Relaxed crystal structures

KTcCl3 (C2/c), relaxed in r2SCAN+rVV10:
{"group": "C2/c", "cell": {"a": 8.258, "b": 13.81, "c": 8.63, "beta": 93.26}, "sites": [["K", "8f", 0.0433, 0.1658, 0.4901], ["Tc", "8f", 0.0921, 0.4498, 0.1761], ["Cl", "8f", 0.053, 0.3916, 0.5577], ["Cl", "8f", 0.1837, 0.0169, 0.1711], ["Cl", "8f", 0.221, 0.2938, 0.2082]]}

KSnCl3 (Pnma), relaxed in r2SCAN+rVV10:
{"group": "Pnma", "cell": {"a": 7.857, "b": 10.541, "c": 7.173}, "sites": [["K", "4c", 0.0879, 0.25, 0.9651], ["Sn", "4b", 0, 0, 0.5], ["Cl", "4c", 0.4563, 0.25, 0.127], ["Cl", "8d", 0.3083, 0.0617, 0.6807]]}
